Relaxed structures: P21/m HfTe3(10-1) on R-3m SrCN2(01-12)

1 cell of HfTe3(10-1) on 2 of SrCN2(01-12), with [010] along [2-1-10]; the film is strained by +0.6% and +0.3% in the plane and +0.2% along its normal. The learned potential PET-MAD placed the film on the substrate, for up to three pairs of terminations. DFT then relaxed up to 6 Å on each side of the interface, with the rest of the substrate held and the rest of the film rigid, and the same atoms of each slab alone.

The interface (12 C, 6 Hf, 24 N, 12 Sr and 18 Te atoms), relaxed in r2SCAN+rVV10:
72
Lattice="3.9522 0 0 0 11.066 0 0 0 46.08" pbc="T T F"
N 0.002 2.302 6.798
N 0.002 7.835 6.798
C 0.003 1.136 7.151
Sr 1.979 3.843 7.194
C 0.003 6.669 7.151
Sr 1.979 9.376 7.194
N 0.003 5.491 7.534
N 0.003 11.024 7.534
N 1.975 3.756 9.758
N 1.975 9.289 9.758
C 1.975 2.625 10.233
Sr 0.001 5.396 10.195
C 1.975 8.158 10.233
Sr 0.001 10.929 10.195
N 1.976 1.496 10.713
N 1.976 7.029 10.713
N 0 5.188 12.827
N 0 10.721 12.827
Sr 1.976 1.298 13.335
C 0 4.065 13.335
Sr 1.976 6.831 13.335
C 0 9.598 13.335
N 0 2.942 13.844
N 0 8.475 13.844
N 1.976 1.066 15.945
N 1.976 6.599 15.945
Sr 0 2.71 16.453
C 1.976 5.476 16.453
Sr 0 8.243 16.453
C 1.976 11.009 16.453
N 1.976 4.354 16.962
N 1.976 9.887 16.962
N 3.948 2.513 19.087
N 0.004 8.03 19.066
Sr 1.98 9.699 19.533
C 0 1.376 19.559
Sr 1.971 4.165 19.583
C 3.951 6.921 19.6
N 0.005 0.239 20.026
N 3.946 5.812 20.132
N 1.985 9.478 22.125
N 1.965 4.067 22.2
C 1.975 2.853 22.437
Sr 0.007 0.108 22.643
C 1.975 8.354 22.591
N 1.985 1.657 22.657
Sr 3.942 5.555 22.716
N 1.964 7.205 23.051
Te 1.961 7.115 25.549
Te 3.934 2.946 25.71
Te 1.961 10.843 25.653
Hf 3.937 8.99 26.707
Hf 1.96 2.03 27.743
Te 3.937 4.152 28.198
Te 1.96 7.699 28.402
Te 3.936 0.11 28.738
Te 1.96 2.259 30.927
Te 3.937 5.458 31.197
Te 1.959 9.215 31.219
Hf 3.937 0.263 31.803
Hf 1.957 4.513 33.172
Te 3.932 6.622 33.758
Te 1.961 10.389 33.767
Te 3.933 2.519 34.049
Te 1.959 4.648 36.192
Te 3.942 8.025 36.544
Te 1.959 0.558 36.679
Hf 3.935 2.693 37.162
Hf 1.962 6.722 38.287
Te 1.96 1.828 39.15
Te 3.939 4.876 39.339
Te 3.938 8.661 39.31

The strained slab of P21/m HfTe3(10-1) alone (6 Hf and 18 Te atoms), relaxed in r2SCAN+rVV10:
24
Lattice="3.9522 0 0 0 11.066 0 0 0 26.88" pbc="T T F"
Te 1.957 10.916 6.497
Te 1.957 7.123 6.566
Te 3.933 2.896 6.733
Hf 3.933 9.108 7.571
Hf 1.957 2.018 8.726
Te 3.933 4.151 9.188
Te 1.958 7.742 9.271
Te 3.933 0.092 9.702
Te 1.957 2.253 11.878
Te 3.935 5.452 12.148
Te 1.956 9.209 12.17
Hf 3.934 0.258 12.753
Hf 1.954 4.508 14.123
Te 3.929 6.617 14.709
Te 1.958 10.383 14.718
Te 3.931 2.513 15
Te 1.957 4.643 17.143
Te 3.939 8.019 17.495
Te 1.957 0.553 17.63
Hf 3.933 2.688 18.113
Hf 1.959 6.716 19.237
Te 1.957 1.822 20.1
Te 3.937 4.871 20.29
Te 3.936 8.655 20.261

The interface (12 C, 6 Hf, 24 N, 12 Sr and 18 Te atoms), relaxed in r2SCAN+rVV10:
72
Lattice="3.9522 0 0 0 11.066 0 0 0 50.4" pbc="T T F"
N 0.002 2.302 6.712
N 0.002 7.835 6.712
C 0.003 1.136 7.066
Sr 1.979 3.843 7.109
C 0.003 6.669 7.066
Sr 1.979 9.376 7.109
N 0.003 5.491 7.449
N 0.003 11.024 7.449
N 1.975 3.756 9.673
N 1.975 9.289 9.673
C 1.975 2.625 10.148
Sr 0.001 5.396 10.11
C 1.975 8.158 10.148
Sr 0.001 10.929 10.11
N 1.976 1.496 10.629
N 1.976 7.029 10.629
N 0 5.188 12.742
N 0 10.721 12.742
Sr 1.976 1.298 13.25
C 0 4.065 13.25
Sr 1.976 6.831 13.25
C 0 9.598 13.25
N 0 2.942 13.759
N 0 8.475 13.759
N 1.976 1.066 15.86
N 1.976 6.599 15.86
Sr 0 2.71 16.369
C 1.976 5.476 16.369
Sr 0 8.243 16.369
C 1.976 11.009 16.369
N 1.976 4.354 16.877
N 1.976 9.887 16.877
N 0.062 2.509 18.991
N 3.89 8.019 18.971
C 3.945 1.374 19.46
Sr 2.041 4.138 19.514
C 0.01 6.906 19.486
Sr 1.913 9.676 19.46
N 3.876 0.239 19.928
N 0.082 5.792 20.003
N 1.82 9.508 22.044
N 2.112 4.051 22.169
Sr 3.833 0.131 22.515
C 1.979 2.858 22.48
C 1.974 8.374 22.492
Sr 0.133 5.658 22.562
N 1.847 1.681 22.768
N 2.143 7.255 22.973
Te 3.453 8.892 25.224
Hf 1.534 8.414 27.39
Te 3.57 10.596 27.45
Te 3.536 6.4 28.008
Te 1.573 8.686 30.312
Te 3.546 0.781 30.512
Te 1.572 4.621 30.49
Hf 3.549 6.69 31.131
Hf 1.569 10.857 32.467
Te 3.544 1.9 33.053
Te 1.573 5.666 33.062
Te 3.546 8.862 33.344
Te 1.572 11.011 35.624
Te 3.55 3.144 35.894
Te 1.571 6.901 35.916
Hf 3.549 9.015 36.499
Hf 1.571 2.131 37.825
Te 3.547 4.194 38.476
Te 1.571 8.053 38.479
Te 3.548 0.107 38.631
Te 1.574 2.339 40.883
Te 1.576 9.222 41.432
Hf 3.549 0.33 41.568
Te 1.569 10.898 43.703

The strained slab of P21/m HfTe3(10-1) alone (6 Hf and 18 Te atoms), relaxed in r2SCAN+rVV10:
24
Lattice="3.9522 0 0 0 11.066 0 0 0 32" pbc="T T F"
Te 3.543 8.955 6.738
Hf 1.567 8.432 8.892
Te 3.543 10.617 8.959
Te 3.543 6.429 9.546
Te 1.566 8.702 11.826
Te 3.54 0.769 12.03
Te 1.566 4.638 12.005
Hf 3.543 6.705 12.648
Hf 1.564 10.865 13.985
Te 3.539 1.908 14.571
Te 1.568 5.674 14.581
Te 3.54 8.87 14.863
Te 1.567 11.019 17.142
Te 3.544 3.152 17.412
Te 1.566 6.909 17.434
Hf 3.544 9.024 18.018
Hf 1.565 2.14 19.343
Te 3.542 4.202 19.995
Te 1.566 8.061 19.997
Te 3.542 0.115 20.15
Te 1.568 2.347 22.402
Te 1.571 9.231 22.95
Hf 3.543 0.338 23.086
Te 1.564 10.906 25.221
